Relaxed structures: P42/nmc ZrO2(001) on Pcca BiGaO3(100)

4 cells of ZrO2(001) on 1 of BiGaO3(100), with [110] along [010]; the film is strained by +1.1% and −2.9% in the plane and +0.7% along its normal. The learned potential PET-MAD placed the film on the substrate, for up to three pairs of terminations. DFT then relaxed up to 6 Å on each side of the interface, with the rest of the substrate held and the rest of the film rigid, and the same atoms of each slab alone.

The interface (14 Bi, 14 Ga, 98 O and 28 Zr atoms), relaxed in r2SCAN+rVV10:
154
Lattice="5.1431 0 0 0 9.8779 0 0 0 50.4" pbc="T T F"
O 3.679 4.163 6.829
O 3.116 6.975 6.936
O 1.654 9.649 6.951
Bi 4.786 5.827 7.281
Bi 0.261 1.045 7.714
Ga 2.668 8.46 7.852
Ga 2.75 3.908 8.355
O 0.973 4.083 8.532
O 4.213 9.347 8.464
O 3.402 2.423 9.227
O 3.691 5.306 9.435
O 1.954 7.8 9.459
O 1.083 0.722 9.709
Bi 0.038 8.764 10.446
Ga 2.596 1.407 10.542
Bi 0.042 3.749 10.507
Ga 2.566 6.405 10.514
O 1.085 5.54 11.198
O 3.913 0.478 11.39
O 1.838 2.521 11.839
O 3.322 7.296 11.959
O 3.956 4.435 12.364
O 1.187 9.374 12.364
Bi 0 1.125 13.205
Ga 2.572 3.549 13.205
Bi 0 6.064 13.205
Ga 2.572 8.488 13.205
O 1.187 4.435 14.046
O 3.956 9.374 14.046
O 3.289 2.47 14.558
O 1.854 7.408 14.558
O 1.187 0.504 15.071
O 3.956 5.443 15.071
Ga 2.572 1.39 15.912
Bi 0 3.814 15.912
Ga 2.572 6.329 15.912
Bi 0 8.753 15.912
O 3.956 0.504 16.753
O 1.187 5.443 16.753
O 1.854 2.47 17.265
O 3.289 7.408 17.265
O 3.956 4.435 17.777
O 1.187 9.374 17.777
Bi 0 1.125 18.618
Ga 2.572 3.549 18.618
Bi 0 6.064 18.618
Ga 2.572 8.488 18.618
O 1.187 4.435 19.459
O 3.956 9.374 19.459
O 3.182 2.488 20.038
O 1.895 7.353 19.974
O 1.107 0.474 20.503
O 4.136 5.52 20.662
Bi 0.055 3.676 21.254
Ga 2.6 6.326 21.349
Ga 2.46 1.371 21.365
Bi 5.055 8.736 21.38
O 3.805 0.425 22.146
O 1.568 5.047 22.224
O 1.775 2.354 22.831
O 3.087 7.426 22.808
O 4.287 3.884 23.176
O 0.953 9.389 23.193
Ga 2.47 3.924 23.489
Bi 4.842 1.143 24.056
Ga 2.268 8.482 24.139
Bi 4.675 5.981 24.259
O 2.793 5.013 24.927
O 3.462 9.568 25.08
O 1.212 7.531 25.352
O 0.817 0.314 25.806
O 3.522 2.317 25.807
O 0.464 4.837 25.86
O 3.742 7.077 25.921
Zr 2.079 6.044 26.73
Zr 4.932 8.573 26.657
Zr 2.388 1.02 26.877
Zr 4.658 3.498 27.016
O 1.066 2.364 27.688
O 3.235 4.66 27.822
O 0.677 7.189 27.893
O 3.594 9.596 27.863
O 3.167 7.05 28.432
O 0.996 9.704 28.379
O 3.532 2.209 28.478
O 0.705 4.689 28.49
Zr 2.065 3.46 29.432
Zr 4.565 5.962 29.418
Zr 4.679 0.855 29.506
Zr 2.027 8.311 29.47
O 0.87 2.119 30.431
O 3.438 4.605 30.483
O 0.761 7.086 30.522
O 3.366 9.535 30.495
O 3.357 7.097 31.036
O 0.784 9.558 31.031
O 3.437 2.101 31.065
O 0.894 4.559 31.065
Zr 2.097 0.911 32.079
Zr 4.668 3.38 32.079
Zr 2.097 5.849 32.079
Zr 4.668 8.319 32.079
O 0.815 2.149 33.122
O 3.386 4.619 33.122
O 0.815 7.088 33.122
O 3.386 9.557 33.122
O 3.386 2.148 33.657
O 0.815 4.617 33.657
O 3.386 7.087 33.657
O 0.815 9.556 33.657
Zr 4.669 0.911 34.699
Zr 2.097 3.381 34.699
Zr 4.669 5.85 34.699
Zr 2.097 8.319 34.699
O 0.812 2.146 35.742
O 3.384 4.616 35.742
O 0.812 7.085 35.742
O 3.384 9.555 35.742
O 3.384 2.145 36.277
O 0.812 4.614 36.277
O 3.384 7.084 36.277
O 0.812 9.553 36.277
Zr 2.097 0.911 37.319
Zr 4.668 3.38 37.319
Zr 2.097 5.849 37.319
Zr 4.668 8.319 37.319
O 0.818 2.153 38.333
O 3.39 4.623 38.333
O 0.818 7.092 38.333
O 3.39 9.562 38.333
O 3.389 2.151 38.942
O 0.817 4.621 38.942
O 3.389 7.09 38.942
O 0.817 9.56 38.942
Zr 4.662 0.907 39.953
Zr 2.09 3.377 39.953
Zr 4.662 5.846 39.953
Zr 2.09 8.316 39.953
O 0.819 2.132 40.933
O 3.39 4.601 40.933
O 0.819 7.071 40.933
O 3.39 9.54 40.933
O 3.394 2.13 41.66
O 0.822 4.599 41.66
O 3.394 7.069 41.66
O 0.822 9.538 41.66
Zr 2.107 0.896 42.609
Zr 4.678 3.366 42.609
Zr 2.107 5.835 42.609
Zr 4.678 8.305 42.609
O 0.822 2.133 43.568
O 3.393 4.602 43.568
O 0.822 7.072 43.568
O 3.393 9.541 43.568

The strained slab of P42/nmc ZrO2(001) alone (56 O and 28 Zr atoms), relaxed in r2SCAN+rVV10:
84
Lattice="5.1431 0 0 0 9.8779 0 0 0 32" pbc="T T F"
O 3.383 2.152 7.138
O 0.811 4.621 7.138
O 3.383 7.091 7.138
O 0.811 9.56 7.138
Zr 2.097 0.916 8.09
Zr 4.669 3.385 8.09
Zr 2.097 5.855 8.09
Zr 4.669 8.324 8.09
O 0.814 2.153 9.04
O 3.386 4.623 9.04
O 0.814 7.092 9.04
O 3.386 9.562 9.04
O 3.385 2.153 9.764
O 0.814 4.622 9.764
O 3.385 7.092 9.764
O 0.814 9.562 9.764
Zr 4.666 0.913 10.749
Zr 2.094 3.383 10.749
Zr 4.666 5.852 10.749
Zr 2.094 8.322 10.749
O 0.809 2.148 11.76
O 3.381 4.617 11.76
O 0.809 7.087 11.76
O 3.381 9.556 11.76
O 3.38 2.148 12.361
O 0.809 4.617 12.361
O 3.38 7.087 12.361
O 0.809 9.556 12.361
Zr 2.093 0.914 13.381
Zr 4.665 3.383 13.381
Zr 2.093 5.853 13.381
Zr 4.665 8.322 13.381
O 0.811 2.152 14.423
O 3.382 4.622 14.423
O 0.811 7.091 14.423
O 3.382 9.561 14.423
O 3.383 2.151 14.959
O 0.811 4.62 14.959
O 3.383 7.09 14.959
O 0.811 9.559 14.959
Zr 4.665 0.914 16.001
Zr 2.094 3.384 16.001
Zr 4.665 5.853 16.001
Zr 2.094 8.323 16.001
O 0.809 2.149 17.043
O 3.38 4.619 17.043
O 0.809 7.088 17.043
O 3.38 9.558 17.043
O 3.38 2.148 17.578
O 0.809 4.617 17.578
O 3.38 7.087 17.578
O 0.809 9.556 17.578
Zr 2.093 0.914 18.62
Zr 4.665 3.383 18.62
Zr 2.093 5.853 18.62
Zr 4.665 8.322 18.62
O 0.815 2.156 19.634
O 3.386 4.626 19.634
O 0.815 7.095 19.634
O 3.386 9.565 19.634
O 3.385 2.155 20.243
O 0.813 4.624 20.243
O 3.385 7.093 20.243
O 0.813 9.563 20.243
Zr 4.658 0.911 21.254
Zr 2.087 3.38 21.254
Zr 4.658 5.849 21.254
Zr 2.087 8.319 21.254
O 0.815 2.135 22.234
O 3.387 4.604 22.234
O 0.815 7.074 22.234
O 3.387 9.543 22.234
O 3.39 2.133 22.961
O 0.819 4.603 22.961
O 3.39 7.072 22.961
O 0.819 9.541 22.961
Zr 2.103 0.899 23.911
Zr 4.675 3.369 23.911
Zr 2.103 5.838 23.911
Zr 4.675 8.308 23.911
O 0.818 2.136 24.869
O 3.39 4.606 24.869
O 0.818 7.075 24.869
O 3.39 9.544 24.869
